Relaxed structures from a DFT study of an O vacancy in a stack of monoclinic HfO2(001) between TaN(001) electrodes

They can include metastable forms and reference structures, such as a clean host or a free molecule. Learned potentials proposed many of the starting structures, and made any amorphous part.

A periodic cell (Hf60N65O119Ta65), relaxed in r2SCAN:
309
Lattice="11.465 0 0 0.1213 11.555 0 -0.4724 -0.1275 27.6599" pbc="T T T"
N 3.853 3.572 0.008
Ta 7.638 6.768 0.05
Ta 5.316 8.231 0.004
N 7.377 8.992 0.025
Ta 2.719 10.206 0.041
Ta 6.755 11.221 0.004
Ta 11.319 0.105 0.086
Ta 8.793 2.342 0.064
Ta 1.75 3.235 0.095
Ta 5.957 3.811 0.105
Ta 10.256 4.711 0.146
Ta 0.933 7.476 0.139
Ta 9.669 9.299 0.115
N 9.234 11.525 0.103
N 8.108 4.44 0.174
N 0.954 5.242 0.16
Ta 3.137 5.775 0.231
N 3.085 7.967 0.243
Ta 6.186 1.677 1.98
Ta 5.808 6.421 2.032
Ta 9.968 7.343 2.039
Ta 4.606 10.732 2.04
Ta 2.142 0.698 2.137
Ta 10.692 2.69 2.064
Ta 0.278 9.767 2.058
N 6.906 11.109 2.148
Ta 9.238 0.059 2.219
N 11.381 0.524 2.171
N 8.394 2.045 2.193
N 1.462 3.043 2.202
Ta 3.603 3.733 2.199
N 5.999 3.994 2.221
N 10.355 5 2.232
N 7.969 6.634 2.171
N 5.131 8.543 2.174
Ta 7.368 8.838 2.226
N 2.47 9.997 2.199
N 4.094 1.461 2.298
Ta 8.224 4.209 2.343
Ta 1.15 5.303 2.31
N 3.887 5.84 2.252
N 0.606 7.575 2.313
Ta 2.765 7.697 2.282
N 9.495 9.5 2.317
N 4.654 10.514 4.232
N 1.942 0.996 4.311
N 6.345 1.821 4.28
N 10.922 2.598 4.321
N 3.931 3.546 4.329
Ta 10.129 4.539 4.309
N 8.072 5.01 4.29
Ta 7.782 7.02 4.304
N 9.99 7.339 4.314
N 7.461 9.252 4.29
N 0.447 9.76 4.274
N 8.773 0.042 4.405
Ta 11.126 0.439 4.374
Ta 8.553 2.182 4.399
Ta 1.716 3.288 4.365
Ta 6.207 3.946 4.352
N 0.655 5.177 4.355
Ta 3.367 5.8 4.383
N 5.606 6.239 4.353
N 3.01 8.05 4.406
Ta 5.354 8.411 4.359
Ta 9.741 9.603 4.431
Ta 2.553 10.369 4.351
Ta 4.223 1.209 4.499
Ta 0.764 7.344 4.484
Ta 6.688 11.232 4.464
Ta 8.175 4.317 6.287
N 10.357 4.665 6.431
Ta 1.038 5.207 6.449
N 8.011 6.672 6.441
Ta 7.274 8.787 6.364
N 0.19 0.679 6.478
Ta 2.307 0.821 6.498
Ta 10.562 2.481 6.54
N 1.472 3.048 6.491
Ta 3.594 3.875 6.478
N 5.989 4.053 6.517
N 3.797 6.011 6.539
Ta 10.13 6.912 6.517
Ta 2.693 7.812 6.516
N 0.562 8.003 6.513
N 5.002 8.471 6.506
N 9.483 9.296 6.534
Ta 0.141 10.064 6.46
N 2.466 10.13 6.478
Ta 4.732 10.633 6.496
Ta 8.99 0.02 6.614
Ta 6.285 1.61 6.575
N 4.184 1.886 6.583
N 8.354 2.222 6.649
Ta 5.817 6.352 6.633
N 7.028 10.993 6.554
Ta 11.167 0.521 8.55
N 8.148 4.454 8.504
Ta 10.184 4.973 8.537
Ta 3.027 5.842 8.541
Ta 0.603 7.227 8.518
Ta 4.327 0.916 8.57
Ta 1.915 3.201 8.583
N 3.874 3.819 8.612
Ta 6.043 4.228 8.641
Ta 7.721 6.624 8.647
Ta 5.427 8.364 8.584
N 7.4 8.854 8.577
Ta 9.604 9.483 8.614
N 0.147 9.8 8.627
Ta 2.135 10.372 8.571
N 4.741 10.373 8.609
N 2.083 1.01 8.664
Ta 8.482 1.935 8.739
N 9.899 7.164 8.665
N 2.639 8.116 8.743
Ta 6.917 11.091 8.655
N 10.511 2.731 8.774
N 0.947 5.081 8.77
N 6.306 1.769 8.855
N 5.454 6.229 8.933
N 9.111 11.507 8.969
O 10.076 5.036 10.585
O 5.131 8.244 10.626
O 1.76 10.182 10.63
O 4.217 0.086 10.693
O 0.032 1.268 10.654
O 2.387 3.065 10.67
O 6.337 4.197 10.738
O 3.152 6.152 10.704
O 0.438 7.396 10.657
O 9.491 8.929 10.657
O 6.886 10.69 10.672
Hf 2.288 8.138 10.819
O 7.702 6.693 10.858
Hf 10.509 3.091 11.013
Hf 5.755 6.202 11.14
Hf 9.944 6.949 11.448
Hf 3.406 1.604 11.578
Hf 5.104 10.015 11.629
Hf 7.181 2.575 11.715
Hf 8.442 10.114 11.827
Hf 2.508 4.671 11.946
Hf 0.544 11.321 11.875
O 5.22 2.164 12.197
O 0.527 4.295 12.246
O 9.984 11.275 12.183
O 3.359 9.029 12.317
O 9.187 2.784 12.62
O 2.185 0.451 12.742
O 4.477 5.017 12.715
O 6.738 9.651 12.949
O 7.547 0.647 13.003
O 9.723 5.514 13.117
O 5.673 7.181 13.065
O 2.983 2.958 13.22
O 9.034 8.383 13.16
O 0.835 9.703 13.161
O 6.911 3.66 13.458
O 2.192 6.007 13.501
O 4.62 10.893 13.474
O -0.047 1.172 13.583
Hf 0.147 5.546 13.928
Hf 9.413 0.924 13.963
Hf 4.914 3.284 14.02
Hf 2.716 10.104 13.999
Hf 7.212 7.899 14.123
Hf 8.639 4.284 14.343
Hf 4.058 6.518 14.315
Hf 10.898 8.751 14.294
Hf 6.384 11.264 14.445
Hf 1.603 1.908 14.459
O 9.859 10.584 14.679
O 7.726 6.078 14.806
O 3.258 8.361 14.828
O 5.442 1.531 14.893
O 0.755 3.683 14.868
O 9.488 2.552 15.338
O 0.358 7.167 15.332
O 2.537 0.265 15.389
O 4.971 4.903 15.35
O 7.24 9.52 15.425
O 7.949 0.504 15.667
O 3.44 2.825 15.742
O 10.287 5.073 15.659
O 5.742 7.437 15.7
O 1.217 9.713 15.659
O 9.777 8.467 16.113
O 7.506 3.914 16.183
O 2.973 6.2 16.157
O 5.257 10.865 16.198
Hf 11.204 3.389 16.622
Hf 6.614 5.722 16.622
Hf 2.061 8.03 16.572
Hf 8.973 10.342 16.575
Hf 4.286 1.153 16.666
Hf 8.004 2.141 17.028
Hf 10.34 6.712 16.996
Hf 5.79 9.074 17.044
Hf 1.259 11.388 16.975
Hf 3.446 4.456 17.053
O 10.709 11.148 17.283
O 8.341 6.383 17.432
O 3.793 8.709 17.436
O 6.026 1.751 17.524
O 1.461 4.051 17.485
O 0.765 7.003 17.939
O 2.997 0.101 17.992
O 9.902 2.38 17.997
O 5.347 4.714 18.019
O 7.68 9.336 17.962
O 1.512 9.464 18.221
O 8.32 0.249 18.254
O 10.643 4.841 18.289
O 6.091 7.169 18.333
O 3.78 2.572 18.384
O 9.977 7.697 18.832
O 5.415 10.15 18.847
O 0.753 0.865 18.852
O 7.656 3.182 18.881
O 3.079 5.503 18.857
Hf 10.218 0.521 19.197
Hf 7.983 7.428 19.243
Hf 3.401 9.782 19.185
Hf 5.657 2.854 19.33
Hf 1.064 5.169 19.263
Hf 0.257 8.437 19.576
Hf 7.15 10.835 19.602
Hf 2.462 1.605 19.703
Hf 9.407 3.837 19.673
Hf 4.814 6.133 19.701
O 10.605 10.152 19.803
O 8.477 5.632 20.108
O 3.973 7.983 20.074
O 6.223 1.127 20.223
O 1.588 3.438 20.201
O 1.186 6.807 20.529
O 7.995 9.132 20.492
O 3.389 -0.095 20.581
O 10.29 2.151 20.653
O 5.715 4.472 20.677
O 1.952 9.375 20.745
O 8.722 0.116 20.851
O 10.99 4.739 20.903
O 6.532 6.999 21.013
O 4.203 2.457 21.078
O 1.483 1.315 21.522
O 3.64 5.771 21.504
O 10.685 8.121 21.494
O 6.107 10.551 21.474
O 8.272 3.446 21.62
Hf 9.714 9.871 21.729
Hf 2.754 7.627 21.769
Hf 0.435 3.073 21.934
Hf 7.401 5.256 21.91
Hf 5.123 0.82 22.032
O 0.042 10.839 22.141
Hf 2.13 10.989 22.114
Hf 6.453 8.746 22.157
Hf 8.722 1.581 22.263
Hf 10.841 6.291 22.433
Hf 4.216 4.13 22.498
O 4.521 8.178 22.748
O 8.9 6.011 22.982
O 8.318 8.916 22.975
O 6.843 1.364 23.089
O 2.26 3.409 23.07
O 1.501 6.7 23.201
O 2.281 9.126 23.244
O 3.998 11.183 23.185
O 5.922 5.045 23.294
O 10.449 2.02 23.355
O 0.001 4.516 23.38
O 9.183 11.298 23.426
O 4.547 2.224 23.736
O 1.579 0.454 24.033
Hf -0.385 -0.055 24.083
O 6.159 9.466 24.081
O 10.811 7.112 24.303
O 3.586 5.075 24.372
Hf 4.105 9.391 24.401
O -0.295 9.644 24.526
Hf 1.591 5.034 24.569
Hf 7.966 10.12 24.645
Hf 2.725 1.892 24.715
Hf 1.067 8.282 24.718
Hf 6.132 1.849 25.22
Hf 5.315 5.796 25.331
Hf 9.224 6.702 25.441
Hf 10.199 2.743 25.523
O 1.232 3.137 25.529
O 8.227 2.255 25.566
O 7.226 6.418 25.564
O 4.587 7.78 25.558
O 6.774 11.41 25.617
O 5.737 3.798 25.722
O 9.856 4.747 25.681
O 8.904 8.814 25.718
O 2.434 9.539 25.67
O 10.642 0.676 25.818
O 1.458 6.573 25.909
N 0.011 9.436 27.444
N 6.093 1.66 27.462
N 5.023 5.87 27.506
N 9.494 6.862 27.54
N 4.34 10.441 27.466
N 1.551 0.772 27.627
Ta 3.806 1.195 27.599
N 10.543 2.531 27.581

A periodic cell (Hf60N65O119Ta65), relaxed in HSE06:
309
Lattice="11.465 0 0 0.1213 11.555 0 -0.4724 -0.1275 27.6599" pbc="T T T"
N 3.782 3.617 0.006
Ta 7.699 6.673 0.047
Ta 5.365 8.217 0.044
N 7.349 8.901 0.009
Ta 6.78 11.309 0.027
Ta 11.222 0.16 0.14
Ta 8.796 2.407 0.052
Ta 1.742 3.091 0.145
Ta 5.847 3.836 0.1
Ta 10.311 4.688 0.139
Ta 9.425 9.141 0.119
Ta 2.781 10.184 0.083
N 9.17 11.474 0.089
N 8.116 4.444 0.189
N 0.966 5.224 0.194
Ta 0.841 7.556 0.165
Ta 3.031 5.872 0.269
N 3.07 8.032 0.261
Ta 6.19 1.661 1.995
Ta 5.808 6.415 2.034
Ta 9.966 7.304 2.037
Ta 2.108 0.712 2.134
Ta 10.668 2.7 2.074
Ta 0.268 9.857 2.124
Ta 4.579 10.714 2.075
Ta 9.242 0.025 2.17
N 8.407 2.034 2.171
N 1.454 3.037 2.237
Ta 3.582 3.767 2.203
N 5.987 3.984 2.202
N 10.34 4.987 2.24
N 7.958 6.638 2.179
N 5.099 8.533 2.188
N 2.451 10.024 2.246
N 6.891 11.087 2.156
N 11.366 0.567 2.26
N 4.069 1.449 2.271
Ta 1.132 5.296 2.338
N 3.886 5.873 2.254
N 0.593 7.602 2.327
Ta 2.733 7.72 2.297
Ta 7.341 8.858 2.26
N 9.526 9.461 2.31
Ta 8.21 4.216 2.351
N 1.966 0.967 4.311
N 6.332 1.838 4.259
N 10.874 2.582 4.324
N 3.921 3.552 4.324
Ta 10.1 4.54 4.327
N 8.05 5.013 4.285
N 5.609 6.248 4.347
Ta 7.771 7.022 4.302
N 9.975 7.312 4.312
Ta 5.357 8.424 4.345
N 7.452 9.257 4.317
N 0.437 9.752 4.316
N 4.637 10.504 4.257
N 8.79 0.024 4.359
Ta 11.114 0.427 4.437
Ta 8.533 2.174 4.381
Ta 1.714 3.298 4.38
Ta 6.198 3.947 4.356
N 0.603 5.154 4.363
Ta 3.387 5.815 4.38
N 3.014 8.04 4.402
Ta 2.519 10.361 4.406
Ta 4.238 1.203 4.469
Ta 0.734 7.335 4.494
Ta 9.72 9.577 4.454
Ta 6.683 11.25 4.479
Ta 8.168 4.315 6.276
N 10.341 4.63 6.435
Ta 1.032 5.181 6.434
N 7.997 6.667 6.436
Ta 7.281 8.776 6.365
N 0.265 0.651 6.486
Ta 2.343 0.801 6.492
Ta 6.301 1.616 6.537
Ta 10.577 2.426 6.539
N 1.483 3.032 6.478
Ta 3.593 3.856 6.479
N 5.996 4.05 6.504
N 3.796 5.995 6.534
Ta 10.116 6.901 6.526
Ta 2.679 7.795 6.502
N 0.547 7.996 6.513
N 5.001 8.441 6.502
N 9.471 9.281 6.532
Ta 0.106 10.058 6.468
N 2.455 10.116 6.502
Ta 4.762 10.598 6.495
Ta 8.975 0.003 6.586
N 4.2 1.88 6.555
N 8.37 2.221 6.64
Ta 5.812 6.35 6.632
N 7.012 10.98 6.56
Ta 11.205 0.519 8.53
Ta 4.35 0.904 8.538
N 8.149 4.452 8.492
Ta 10.175 4.966 8.52
Ta 3.017 5.824 8.521
Ta 0.612 7.203 8.502
Ta 1.936 3.176 8.56
N 3.889 3.809 8.604
Ta 6.045 4.243 8.616
Ta 7.721 6.606 8.647
Ta 5.434 8.347 8.576
N 7.402 8.837 8.565
Ta 9.614 9.484 8.596
N 0.159 9.816 8.623
N 4.709 10.347 8.623
Ta 2.173 10.369 8.568
Ta 6.882 11.061 8.646
N 2.104 1.004 8.661
Ta 8.479 1.903 8.708
N 0.936 5.057 8.747
N 9.905 7.144 8.675
N 2.63 8.092 8.726
N 6.327 1.729 8.818
N 10.488 2.71 8.764
N 5.456 6.228 8.915
N 9.086 11.489 8.916
O 0.042 1.258 10.642
O 10.079 5.019 10.575
O 0.449 7.392 10.632
O 5.132 8.236 10.615
O 9.496 8.936 10.641
O 1.787 10.173 10.615
O 4.255 0.123 10.679
O 2.425 3.052 10.665
O 6.338 4.19 10.718
O 3.151 6.14 10.688
O 6.896 10.672 10.658
O 7.713 6.684 10.842
Hf 2.298 8.121 10.803
Hf 10.497 3.072 10.979
Hf 5.769 6.202 11.116
Hf 9.951 6.941 11.41
Hf 3.413 1.6 11.592
Hf 5.104 10.02 11.603
Hf 7.183 2.587 11.711
Hf 8.446 10.106 11.825
Hf 2.512 4.663 11.936
Hf 0.55 11.311 11.859
O 5.231 2.171 12.206
O 0.539 4.295 12.238
O 9.995 11.261 12.179
O 3.367 9.026 12.304
O 9.181 2.776 12.605
O 2.184 0.444 12.733
O 4.471 5.01 12.718
O 6.728 9.643 12.935
O 7.561 0.625 12.996
O 9.73 5.509 13.107
O 5.688 7.159 13.056
O 9.03 8.391 13.148
O 2.99 2.946 13.222
O 0.844 9.709 13.16
O 4.624 10.901 13.447
O 6.919 3.662 13.451
O 2.199 6.003 13.488
O -0.042 1.17 13.56
Hf 0.153 5.549 13.909
Hf 9.424 0.923 13.951
Hf 4.923 3.288 14.019
Hf 2.727 10.101 13.987
Hf 7.214 7.899 14.114
Hf 8.646 4.291 14.34
Hf 4.063 6.515 14.307
Hf 10.903 8.749 14.284
Hf 6.384 11.266 14.433
Hf 1.597 1.906 14.453
O 9.869 10.585 14.676
O 7.734 6.081 14.808
O 3.266 8.358 14.822
O 5.446 1.53 14.892
O 0.76 3.682 14.867
O 9.489 2.555 15.328
O 0.359 7.171 15.333
O 2.537 0.269 15.382
O 4.975 4.908 15.35
O 7.239 9.526 15.414
O 7.958 0.504 15.657
O 3.453 2.827 15.741
O 10.298 5.074 15.651
O 5.754 7.439 15.692
O 1.235 9.711 15.656
O 2.979 6.2 16.149
O 9.777 8.466 16.095
O 7.513 3.918 16.176
O 5.255 10.864 16.182
Hf 11.209 3.391 16.614
Hf 6.621 5.723 16.616
Hf 2.069 8.027 16.565
Hf 8.977 10.341 16.56
Hf 4.291 1.152 16.658
Hf 8.004 2.142 17.021
Hf 10.345 6.716 16.99
Hf 5.79 9.077 17.037
Hf 1.26 11.389 16.97
Hf 3.446 4.457 17.053
O 10.712 11.143 17.285
O 8.348 6.388 17.432
O 3.797 8.711 17.436
O 6.029 1.753 17.525
O 1.464 4.054 17.488
O 0.768 7.009 17.945
O 2.994 0.106 17.985
O 9.9 2.389 17.991
O 5.344 4.721 18.019
O 7.677 9.345 17.952
O 8.328 0.253 18.246
O 1.522 9.465 18.221
O 10.651 4.845 18.281
O 6.102 7.169 18.329
O 3.787 2.571 18.382
O 0.755 0.878 18.835
O 9.981 7.717 18.815
O 5.417 10.158 18.834
O 7.659 3.187 18.871
O 3.082 5.508 18.854
Hf 10.223 0.53 19.182
Hf 7.992 7.438 19.232
Hf 3.406 9.787 19.18
Hf 5.664 2.863 19.323
Hf 1.07 5.174 19.26
Hf 0.26 8.446 19.579
Hf 7.148 10.85 19.594
Hf 2.461 1.609 19.699
Hf 9.407 3.848 19.668
Hf 4.818 6.141 19.7
O 10.624 10.171 19.811
O 8.482 5.641 20.106
O 3.977 7.987 20.074
O 6.227 1.137 20.221
O 1.592 3.442 20.207
O 1.173 6.809 20.548
O 7.989 9.147 20.481
O 3.379 -0.088 20.575
O 10.288 2.16 20.65
O 5.723 4.484 20.676
O 1.965 9.373 20.748
O 8.73 0.125 20.847
O 10.993 4.738 20.892
O 6.547 7.009 21.011
O 4.216 2.465 21.08
O 1.471 1.31 21.509
O 3.648 5.777 21.5
O 10.67 8.129 21.475
O 6.105 10.563 21.457
O 8.279 3.455 21.613
Hf 9.713 9.886 21.718
Hf 2.767 7.633 21.773
Hf 0.434 3.072 21.924
Hf 7.412 5.266 21.905
Hf 5.133 0.829 22.029
Hf 6.461 8.763 22.144
Hf 2.133 10.991 22.119
O 0.049 10.808 22.178
Hf 8.732 1.591 22.262
Hf 10.869 6.307 22.418
Hf 4.227 4.141 22.505
O 4.536 8.187 22.745
O 8.924 6.016 22.977
O 8.314 8.952 22.967
O 6.851 1.374 23.087
O 2.27 3.396 23.088
O 1.529 6.713 23.219
O 3.997 11.196 23.177
O 5.927 5.054 23.291
O 2.3 9.133 23.254
O 10.449 2.031 23.359
O 0.038 4.537 23.352
O 9.2 11.301 23.426
O 4.555 2.237 23.733
O 1.579 0.48 24.027
Hf -0.377 -0.065 24.109
O 6.167 9.501 24.063
O 10.837 7.129 24.285
O 3.587 5.079 24.378
Hf 4.123 9.397 24.397
Hf 1.59 5.046 24.576
O -0.251 9.655 24.616
Hf 7.962 10.143 24.65
Hf 2.714 1.927 24.697
Hf 1.102 8.284 24.751
Hf 6.128 1.875 25.228
Hf 5.32 5.821 25.34
Hf 9.243 6.683 25.408
O 1.241 3.149 25.549
O 6.633 -0.115 25.616
O 8.211 2.278 25.574
Hf 10.193 2.728 25.552
O 7.251 6.373 25.565
O 4.619 7.795 25.564
O 5.719 3.82 25.743
O 9.904 4.745 25.681
O 8.849 8.774 25.69
O 2.484 9.548 25.683
O 10.589 0.657 25.824
O 1.452 6.567 25.94
N 6.087 1.719 27.472
N 5.028 5.893 27.51
N 9.527 6.848 27.516
N 4.366 10.517 27.517
N 1.561 0.785 27.618
Ta 3.827 1.245 27.627
N 10.55 2.464 27.604
N -0.132 9.553 27.575
